Relaxed surfaces of SnHg2Ag2Zr14Nb (P42/m)

Miller indices refer to the conventional cell with roughly a = 12.4 Å, c = 5.5 Å. A slab's termination, or an adsorbate's site, needn't be the most stable one. Unless it was free, the lattice is the bulk crystal's, which may come from another functional.

A (310) slab (12 Ag, 12 Hg, 6 Nb, 6 Sn and 84 Zr atoms), relaxed in r2SCAN+rVV10 with the first 40 atoms held:
120
Lattice="5.5281 0 0 0 39.1271 0 0 0 25.8453" pbc="T T F"
Sn 0 1.956 11.441
Ag 2.764 5.871 11.439
Ag 0 9.78 11.439
Sn 2.764 21.52 11.441
Hg 0 25.442 11.413
Hg 2.764 29.317 11.431
Ag 0 33.26 11.442
Ag 2.764 37.169 11.442
Hg 2.764 13.723 11.45
Hg 0 17.598 11.469
Zr 2.764 2.967 12.417
Zr 0 4.911 12.409
Zr 2.764 10.75 12.399
Zr 0 12.761 12.437
Zr 2.764 26.429 12.374
Zr 0 28.324 12.362
Zr 2.764 34.239 12.412
Zr 0 36.2 12.422
Zr 2.764 18.528 12.462
Zr 0 20.544 12.451
Zr 1.374 7.81 13.389
Zr 4.154 7.81 13.389
Nb 1.382 15.651 13.397
Nb 4.146 15.651 13.397
Zr 1.374 23.492 13.405
Zr 4.154 23.492 13.405
Zr 1.39 31.31 13.381
Zr 4.138 31.31 13.381
Zr 1.39 39.119 13.413
Zr 4.138 39.119 13.413
Zr 0 10.758 14.343
Zr 2.764 12.774 14.332
Zr 0 2.978 14.433
Zr 2.764 4.873 14.42
Zr 0 18.541 14.358
Zr 2.764 20.551 14.395
Zr 0 26.391 14.385
Zr 2.764 28.335 14.378
Zr 0 34.229 14.372
Zr 2.764 36.19 14.382
Hg 2.764 1.962 7.608
Sn 0 13.749 7.633
Sn 2.764 33.156 7.609
Ag 0 5.865 7.668
Ag 2.764 9.739 7.738
Ag 0 21.407 7.651
Hg 2.764 25.717 7.741
Hg 0 37.188 7.717
Ag 2.764 17.604 7.752
Hg 0 29.209 7.784
Zr 2.764 22.349 8.446
Zr 0 24.91 8.444
Zr 2.764 30.092 8.448
Zr 0 32.395 8.402
Zr 0 1.168 8.461
Zr 2.764 6.702 8.491
Zr 0 8.896 8.497
Zr 2.764 14.493 8.454
Zr 0 16.673 8.485
Zr 2.764 38.057 8.49
Zr 1.384 3.934 9.51
Zr 4.144 3.934 9.51
Zr 1.368 11.762 9.526
Zr 4.16 11.762 9.526
Zr 1.394 35.151 9.509
Zr 4.134 35.151 9.509
Zr 1.381 19.557 9.551
Zr 4.147 19.557 9.551
Nb 1.363 27.402 9.676
Nb 4.165 27.402 9.676
Zr 0 22.545 10.291
Zr 2.764 0.959 10.43
Zr 0 6.882 10.436
Zr 2.764 8.759 10.435
Zr 2.764 24.456 10.378
Zr 0 30.319 10.44
Zr 0 14.755 10.541
Zr 2.764 16.574 10.503
Zr 2.764 32.22 10.46
Zr 0 38.169 10.453
Hg 2.764 1.936 15.281
Hg 0 5.913 15.296
Hg 0 13.709 15.305
Hg 2.764 17.585 15.309
Ag 0 21.51 15.328
Ag 2.764 25.417 15.319
Sn 0 29.338 15.34
Ag 2.764 33.246 15.317
Ag 0 37.202 15.329
Sn 2.764 9.766 15.373
Zr 2.764 14.733 16.332
Zr 0 16.587 16.365
Zr 2.764 22.467 16.421
Zr 0 24.441 16.399
Zr 2.764 30.313 16.445
Zr 0 32.287 16.42
Zr 0 1.06 16.482
Zr 2.764 6.806 16.506
Zr 2.764 38.16 16.468
Zr 0 8.816 16.56
Nb 1.386 3.913 17.155
Nb 4.142 3.913 17.155
Zr 1.37 11.738 17.3
Zr 4.158 11.738 17.3
Zr 1.38 19.531 17.298
Zr 4.148 19.531 17.298
Zr 1.388 27.407 17.316
Zr 4.14 27.407 17.316
Zr 1.384 35.226 17.294
Zr 4.145 35.226 17.294
Zr 2.764 1.462 18.124
Zr 0 6.326 18.13
Zr 0 22.273 18.133
Zr 2.764 24.659 18.1
Zr 2.764 32.534 18.119
Zr 0 37.924 18.123
Zr 0 14.487 18.163
Zr 2.764 16.807 18.18
Zr 0 30.092 18.225
Zr 2.764 9.086 18.276

A (201) slab (12 Ag, 12 Hg, 6 Nb, 6 Sn and 84 Zr atoms), relaxed in r2SCAN+rVV10 with the first 42 atoms held:
120
Lattice="12.3731 0 0 0 16.5932 0 0 0 27.1592" pbc="T T F"
Zr 7.436 11.99 11.415
Ag 4.95 13.82 11.622
Zr 2.488 15.658 11.844
Zr 0.023 5.111 11.99
Zr 3.025 9.226 12.021
Sn 6.187 9.209 12.036
Zr 9.348 9.192 12.051
Zr 12.35 13.306 12.081
Zr 9.886 2.759 12.228
Ag 7.423 4.597 12.449
Zr 4.937 6.427 12.657
Zr 2.497 4.136 12.862
Zr 2.438 12.411 12.881
Zr 5.573 16.578 12.864
Ag 8.659 16.583 12.859
Zr 11.723 16.577 12.866
Nb 0 10.129 13.066
Hg 9.916 11.955 13.288
Zr 7.436 13.821 13.464
Zr 4.944 3.211 13.688
Zr 8.04 7.347 13.699
Zr 1.825 7.391 13.66
Hg 11.159 7.377 13.673
Zr 4.941 11.535 13.664
Zr 2.488 0.896 13.893
Sn 0 2.754 14.097
Zr 9.886 4.612 14.301
Zr 7.43 2.296 14.506
Zr 7.432 10.566 14.53
Hg 1.214 14.724 14.521
Zr 10.548 14.71 14.534
Zr 4.333 14.754 14.494
Zr 4.937 8.28 14.73
Hg 2.457 10.145 14.906
Nb 0 11.971 15.127
Zr 9.876 1.372 15.332
Zr 0.65 5.524 15.328
Ag 3.714 5.517 15.334
Zr 6.8 5.522 15.33
Zr 9.935 9.689 15.313
Zr 7.436 15.673 15.537
Ag 4.95 0.91 15.744
Ag 4.904 10.183 7.741
Sn 6.252 5.453 7.922
Zr 2.293 11.651 7.881
Zr 3.175 5.785 8.032
Zr 9.348 5.702 8.119
Zr 12.036 1.417 8.218
Zr 12.146 9.758 8.179
Zr 9.7 15.371 8.267
Ag 7.419 0.832 8.527
Zr 4.847 2.66 8.569
Zr 2.365 0.516 8.656
Zr 11.856 12.93 8.677
Zr 2.352 8.714 8.833
Zr 5.772 13.069 8.791
Ag 8.764 12.749 8.886
Nb 0.142 6.539 9.165
Hg 9.944 8.246 9.237
Zr 7.51 9.976 9.309
Zr 1.823 3.744 9.495
Hg 11.112 3.803 9.512
Zr 4.953 7.792 9.519
Zr 8.041 3.69 9.562
Zr 4.834 16.18 9.595
Zr 2.571 13.769 9.74
Sn 0.006 15.607 9.939
Zr 9.925 0.811 10.2
Zr 7.426 6.861 10.413
Zr 10.58 11.03 10.447
Zr 4.385 11.119 10.358
Zr 7.392 15.207 10.434
Zr 4.902 4.605 10.546
Hg 1.23 11.084 10.483
Hg 2.508 6.452 10.871
Nb 0.069 8.355 11.026
Zr 0.623 1.827 11.141
Ag 3.673 1.855 11.196
Zr 6.767 1.88 11.193
Zr 9.908 5.994 11.23
Zr 9.929 14.278 11.211
Zr 2.525 2.778 16.007
Zr 0.008 8.76 16.125
Zr 12.321 0.424 16.182
Zr 9.367 12.818 16.199
Zr 3.115 12.867 16.156
Sn 6.239 12.885 16.187
Zr 9.91 6.418 16.372
Ag 7.451 8.291 16.543
Zr 5.012 10.142 16.76
Ag 8.655 3.652 16.88
Zr 2.475 7.794 16.949
Zr 11.723 3.685 16.997
Zr 2.486 16.142 16.955
Zr 5.524 3.725 17.064
Nb 12.347 13.841 17.057
Hg 9.838 15.664 17.409
Zr 7.326 0.913 17.615
Zr 1.734 11.126 17.735
Zr 4.968 6.934 17.803
Zr 5.021 15.112 17.828
Hg 11.162 10.944 17.852
Zr 8.028 11.104 18.018
Zr 2.509 4.739 18.074
Sn 12.355 6.458 18.229
Zr 9.768 8.34 18.45
Zr 4.182 1.671 18.538
Zr 10.43 1.676 18.645
Hg 1.175 1.928 18.59
Zr 7.475 5.977 18.654
Zr 7.508 14.122 18.691
Nb 0.224 15.736 18.782
Zr 4.966 12.103 18.859
Hg 2.416 13.864 18.915
Zr 10.434 13.42 19.077
Zr 10.046 4.83 19.221
Ag 3.614 9.338 19.208
Zr 6.651 9.019 19.256
Zr 0.639 9.089 19.25
Zr 7.561 3.027 19.396

A (121) slab (12 Ag, 12 Hg, 6 Nb, 6 Sn and 84 Zr atoms), relaxed in r2SCAN+rVV10 with the first 40 atoms held:
120
Lattice="13.5519 0 0 4.5101 15.9685 0 0 0 25.7913" pbc="T T F"
Zr 0.551 0.809 11.431
Zr 3.976 0.79 11.414
Zr 9.578 3.974 11.435
Zr 12.978 3.969 11.444
Nb 5.074 7.179 11.429
Zr 8.4 7.214 11.436
Zr 3.971 10.336 11.442
Zr 14.115 10.375 11.411
Zr 9.603 13.558 11.438
Zr 12.981 13.561 11.431
Zr 9.024 0.788 12.411
Zr 6.79 2.38 12.401
Zr 4.531 4.031 12.356
Zr 2.284 5.596 12.375
Zr 13.551 7.152 12.424
Zr 11.277 8.801 12.389
Zr 8.991 10.357 12.438
Zr 4.486 13.573 12.412
Zr 15.803 15.165 12.402
Zr 6.744 11.922 12.457
Zr 1.672 2.395 13.375
Zr 11.846 2.393 13.382
Zr 7.304 5.617 13.371
Zr 10.712 5.578 13.402
Zr 2.875 8.739 13.377
Nb 6.201 8.774 13.384
Zr 11.849 11.984 13.369
Zr 15.249 11.979 13.378
Zr 10.724 15.144 13.382
Zr 7.299 15.163 13.399
Hg 4.53 6.386 14.343
Sn 4.51 1.588 14.362
Ag 9.029 3.183 14.362
Ag 13.542 4.78 14.363
Hg 9.008 7.998 14.352
Sn 13.541 9.572 14.362
Hg 4.522 11.146 14.371
Hg 9.001 12.758 14.381
Ag 13.54 14.364 14.36
Ag 18.054 15.961 14.362
Zr 5.98 4.381 7.637
Zr 11.743 6.94 7.565
Zr 2.12 7.099 7.638
Zr 6.339 13.772 7.58
Zr 7.169 0.647 7.689
Zr 10.843 0.965 7.712
Zr 7.19 10.175 7.668
Zr 10.88 10.572 7.692
Zr 16.245 13.39 7.661
Nb 2.811 3.986 7.858
Zr 9.017 5.622 8.439
Zr 15.817 10.336 8.444
Zr 2.293 0.86 8.455
Zr 13.625 2.459 8.454
Zr 11.283 3.978 8.545
Zr 13.581 11.952 8.531
Zr 11.299 13.569 8.504
Zr 9.021 15.139 8.498
Zr 6.727 7.176 8.615
Zr 4.506 8.75 8.604
Zr 5.024 2.427 9.37
Zr 8.417 2.423 9.377
Zr 14.123 5.547 9.363
Zr 13.014 8.736 9.365
Zr 9.612 8.76 9.353
Zr 5.061 11.984 9.38
Zr 8.465 11.99 9.365
Zr 14.094 15.152 9.39
Zr 17.512 15.174 9.375
Nb 3.955 5.599 9.519
Ag 6.78 0.005 10.476
Ag 11.284 1.58 10.481
Hg 2.257 3.192 10.535
Hg 6.774 4.778 10.481
Sn 11.27 6.378 10.452
Hg 15.791 7.966 10.485
Hg 6.776 9.6 10.51
Ag 11.284 11.153 10.477
Ag 15.818 12.759 10.471
Sn 6.767 14.374 10.455
Zr 6.219 3.968 15.333
Nb 7.307 10.345 15.265
Zr 10.684 10.356 15.33
Zr 6.194 13.542 15.347
Zr 16.369 13.597 15.33
Zr 7.376 0.808 15.372
Zr 10.71 0.773 15.369
Zr 2.822 4.03 15.383
Zr 15.195 7.13 15.393
Zr 11.873 7.205 15.368
Zr 13.576 2.377 16.22
Zr 11.308 3.994 16.227
Zr 4.544 8.78 16.199
Zr 11.266 13.574 16.229
Zr 2.252 0.76 16.332
Zr 9.013 5.572 16.325
Zr 6.783 7.157 16.268
Zr 13.56 11.993 16.343
Zr 15.815 10.411 16.352
Zr 8.989 15.103 16.362
Nb 8.282 11.803 17.073
Zr 8.592 2.569 17.332
Zr 14.02 5.412 17.29
Zr 4.099 5.713 17.33
Zr 9.349 8.813 17.258
Zr 12.984 8.927 17.331
Zr 5.001 11.775 17.317
Zr 14.064 15.024 17.342
Zr 17.543 15.228 17.305
Zr 5.04 2.372 17.351
Hg 6.825 0.06 18.105
Ag 11.38 1.666 18.088
Ag 2.247 3.176 18.106
Ag 11.256 6.395 18.076
Ag 2.25 7.956 18.06
Hg 11.071 11.22 18.1
Hg 6.725 14.178 18.149
Sn 6.761 4.741 18.215
Hg 6.669 9.53 18.242
Sn 15.876 12.817 18.212
